Relaxed structures: F-43m AlP(100) on Cmcm La3TaO7(100)

4 cells of AlP(100) on 1 of La3TaO7(100), with [01-1] along [010]; the film is strained by +0.3% and −2.6% in the plane and +1.1% along its normal. The learned potential PET-MAD placed the film on the substrate, for up to three pairs of terminations. DFT then relaxed up to 6 Å on each side of the interface, with the rest of the substrate held and the rest of the film rigid, and the same atoms of each slab alone.

The interface (28 Al, 24 La, 56 O, 28 P and 8 Ta atoms), relaxed in r2SCAN+rVV10:
144
Lattice="7.5291 0 0 0 7.7489 0 0 0 53.76" pbc="T T F"
La 6.269 1.939 7.039
La 1.255 5.812 7.036
O 4.249 1.937 7.636
O 3.27 5.81 7.639
O 1.351 0.164 7.934
O 1.344 3.712 7.93
O 6.177 4.042 7.934
O 6.182 7.585 7.927
La 3.759 3.874 9.016
La 3.766 7.748 9.013
Ta 0.001 0.001 9.389
O 7.055 1.938 9.374
Ta 7.528 3.874 9.389
O 0.473 5.813 9.367
O 3.924 1.936 10.577
O 3.607 5.812 10.578
O 1.399 0.277 10.715
O 1.405 3.6 10.71
O 6.13 4.15 10.715
O 6.126 7.472 10.71
La 5.926 1.936 11.797
La 1.604 5.811 11.799
La 2.258 1.937 12.287
La 5.271 5.812 12.287
O 5.162 0.267 13.428
O 0.193 1.937 13.37
O 5.162 3.608 13.428
O 2.367 4.141 13.428
O 7.337 5.812 13.37
O 2.367 7.482 13.428
La 0 0 14.82
Ta 3.765 0 14.82
O 3.276 1.937 14.82
La 0 3.875 14.82
Ta 3.765 3.875 14.82
O 4.253 5.812 14.82
O 5.162 0.267 16.211
O 5.162 3.608 16.211
O 2.367 4.141 16.211
O 2.367 7.482 16.211
O 0.193 1.937 16.27
O 7.337 5.812 16.27
La 2.258 1.937 17.353
La 5.271 5.812 17.353
La 6.022 1.937 17.872
La 1.507 5.812 17.872
O 1.397 0.267 19.014
O 3.957 1.937 18.955
O 1.397 3.608 19.014
O 6.132 4.141 19.014
O 3.572 5.812 18.955
O 6.132 7.482 19.014
Ta 0 0 20.405
La 3.765 0 20.405
O 7.041 1.937 20.405
Ta 0 3.875 20.405
La 3.765 3.875 20.405
O 0.488 5.812 20.405
O 1.397 0.267 21.796
O 1.397 3.608 21.796
O 6.132 4.141 21.796
O 6.132 7.482 21.796
O 3.957 1.937 21.855
O 3.572 5.812 21.855
La 6.022 1.937 22.938
La 1.507 5.812 22.938
La 2.297 1.952 23.469
La 5.232 5.825 23.469
O 0.218 2 24.507
O 7.313 5.873 24.507
O 5.014 0.276 24.56
O 2.524 4.152 24.557
O 5.189 3.594 24.678
O 2.346 7.469 24.677
La 0.056 0.064 25.959
La 7.469 3.938 25.962
Ta 3.714 0.024 26.055
O 3.144 1.918 26.139
Ta 3.819 3.899 26.055
O 4.39 5.792 26.139
O 5.327 0.42 27.223
O 2.207 4.295 27.222
O 7.465 2.068 27.375
O 0.07 5.945 27.375
O 5.086 3.332 27.468
O 2.45 7.207 27.469
Al 5.865 1.828 28.28
Al 1.67 5.702 28.279
La 1.98 2.296 28.673
La 5.557 6.174 28.677
P 7.489 0.721 30.031
P 0.049 4.595 30.03
P 4.053 1.035 30.074
P 3.485 4.909 30.073
Al 7.5 2.691 31.473
Al 3.822 2.939 31.474
Al 0.041 6.565 31.473
Al 3.718 6.813 31.475
P 5.645 6.674 32.85
P 1.897 2.799 32.851
P 5.663 2.858 32.909
P 1.878 6.733 32.91
Al 5.652 0.873 34.225
Al 1.89 4.747 34.225
Al 1.885 0.911 34.258
Al 5.657 4.785 34.258
P 0.006 0.892 35.653
P 3.771 0.892 35.653
P 0.006 4.766 35.653
P 3.771 4.766 35.653
Al 0.007 2.829 37.013
Al 3.771 2.829 37.013
Al 0.007 6.703 37.013
Al 3.771 6.703 37.013
P 1.889 2.829 38.416
P 5.653 2.829 38.416
P 1.889 6.703 38.416
P 5.653 6.703 38.416
Al 1.889 0.892 39.775
Al 5.654 0.892 39.775
Al 1.889 4.766 39.775
Al 5.654 4.766 39.775
P 0.006 0.892 41.178
P 3.771 0.892 41.178
P 0.006 4.766 41.178
P 3.771 4.766 41.178
Al 0.006 2.829 42.545
Al 3.77 2.829 42.52
Al 0.006 6.703 42.52
Al 3.77 6.704 42.545
P 1.905 2.829 43.933
P 5.634 2.831 43.933
P 1.87 6.705 43.933
P 5.67 6.704 43.933
Al 1.889 0.893 45.318
Al 5.651 0.893 45.315
Al 1.886 4.768 45.315
Al 5.653 4.768 45.318
Al 3.77 2.831 46.709
Al 0.006 6.706 46.709
P 3.771 0.647 46.762
P 0.003 1.141 46.761
P 0.007 4.522 46.762
P 3.768 5.015 46.761

The strained slab of F-43m AlP(100) alone (28 Al and 28 P atoms), relaxed in r2SCAN+rVV10:
56
Lattice="7.5291 0 0 0 7.7489 0 0 0 30.24" pbc="T T F"
Al 5.658 0.871 6.633
Al 1.894 4.745 6.632
P 0.318 0.871 6.756
P 3.47 0.871 6.757
P 4.082 4.745 6.756
P 7.234 4.745 6.756
Al 0.012 2.808 8.183
Al 3.776 2.808 8.183
Al 0.011 6.682 8.183
Al 3.776 6.682 8.183
P 1.894 2.819 9.612
P 5.658 2.797 9.612
P 1.894 6.672 9.612
P 5.658 6.694 9.612
Al 1.894 0.871 10.968
Al 5.658 0.871 10.981
Al 1.894 4.746 10.981
Al 5.658 4.745 10.968
P 0.011 0.87 12.384
P 3.776 0.87 12.384
P 0.011 4.745 12.384
P 3.776 4.745 12.384
Al 0.012 2.808 13.743
Al 3.776 2.808 13.743
Al 0.012 6.682 13.743
Al 3.776 6.682 13.743
P 1.894 2.808 15.147
P 5.658 2.808 15.147
P 1.894 6.682 15.147
P 5.658 6.682 15.147
Al 1.894 0.87 16.506
Al 5.659 0.87 16.506
Al 1.894 4.745 16.506
Al 5.659 4.745 16.506
P 0.011 0.87 17.909
P 3.776 0.87 17.909
P 0.011 4.745 17.909
P 3.776 4.745 17.909
Al 0.011 2.808 19.276
Al 3.775 2.808 19.251
Al 0.011 6.682 19.251
Al 3.775 6.683 19.276
P 1.91 2.808 20.664
P 5.639 2.81 20.663
P 1.875 6.684 20.663
P 5.675 6.683 20.664
Al 1.893 0.872 22.049
Al 5.656 0.872 22.046
Al 1.891 4.746 22.046
Al 5.658 4.747 22.049
Al 3.775 2.81 23.44
Al 0.011 6.685 23.44
P 3.776 0.626 23.493
P 0.008 1.12 23.492
P 0.012 4.501 23.493
P 3.772 4.994 23.492
